Relaxed point defects in ScNiP (Pnma)

Each is one defect in a periodic cell, named by the atoms that it adds and removes. Nearby atoms may have rearranged, and its site needn't be the most stable one. Unless it was free, the lattice is the bulk crystal's, which may come from another functional.

One interstitial F atom (FNi24P24Sc24), relaxed in PBEsol with the lattice free:
73
Lattice="6.2964 0 7.0161 6.317 0 -7.0348 0 11.1273 0" pbc="T T T"
Sc 6.418 0.948 -5.725
Sc 6.432 4.635 -5.733
Sc 6.418 8.321 -5.725
P 7.768 2.796 -4.353
P 7.768 6.473 -4.353
P 7.717 10.198 -4.322
Ni 5.419 2.794 -3.934
Ni 5.419 6.475 -3.934
Ni 5.387 10.198 -3.941
Ni 7.185 0.953 -3.115
Ni 7.188 4.635 -3.084
Ni 7.185 8.316 -3.115
P 4.839 0.944 -2.689
P 4.836 4.635 -2.669
P 4.839 8.325 -2.689
Sc 3.026 2.781 -2.207
Sc 9.335 2.798 -2.231
Sc 3.026 6.489 -2.207
Sc 9.335 6.472 -2.231
Sc 9.341 10.198 -2.247
Sc 3.064 10.198 -2.113
Sc 6.21 10.198 -1.39
Sc 6.187 2.782 -1.297
Sc 6.187 6.487 -1.297
P 8.045 0.972 -0.886
P 8.045 8.298 -0.886
P 1.673 0.95 -0.815
P 1.681 4.635 -0.829
P 7.992 4.635 -0.832
P 1.673 8.319 -0.815
Ni 4.093 0.963 -0.434
Ni 10.383 0.955 -0.45
Ni 4.029 4.635 -0.421
Ni 10.336 4.635 -0.428
Ni 4.093 8.306 -0.434
Ni 10.383 8.314 -0.45
Ni 8.832 10.198 0.318
Ni 2.265 2.791 0.433
Ni 8.57 2.796 0.436
Ni 2.265 6.479 0.433
Ni 8.57 6.474 0.436
Ni 2.048 10.198 0.468
F 6.609 10.198 0.563
P 4.608 2.797 0.836
P 10.911 2.787 0.832
P 4.608 6.472 0.836
P 10.911 6.482 0.832
P 4.248 10.198 0.785
P 10.961 10.198 0.836
Sc 6.43 0.98 1.307
Sc 6.434 4.635 1.297
Sc 6.43 8.29 1.307
Sc 3.249 0.929 2.223
Sc 9.567 0.903 2.214
Sc 3.274 4.635 2.223
Sc 9.582 4.635 2.219
Sc 3.249 8.341 2.223
Sc 9.567 8.366 2.214
P 7.77 2.79 2.688
P 7.77 6.479 2.688
P 7.8 10.198 2.869
Ni 5.405 2.788 3.086
Ni 5.405 6.482 3.086
Ni 5.368 10.198 3.115
Ni 7.177 4.635 3.941
Ni 7.17 0.957 3.958
Ni 7.17 8.313 3.958
P 4.823 0.94 4.341
P 4.831 4.635 4.347
P 4.823 8.329 4.341
Sc 6.157 2.794 5.735
Sc 6.157 6.475 5.735
Sc 6.165 10.198 5.717
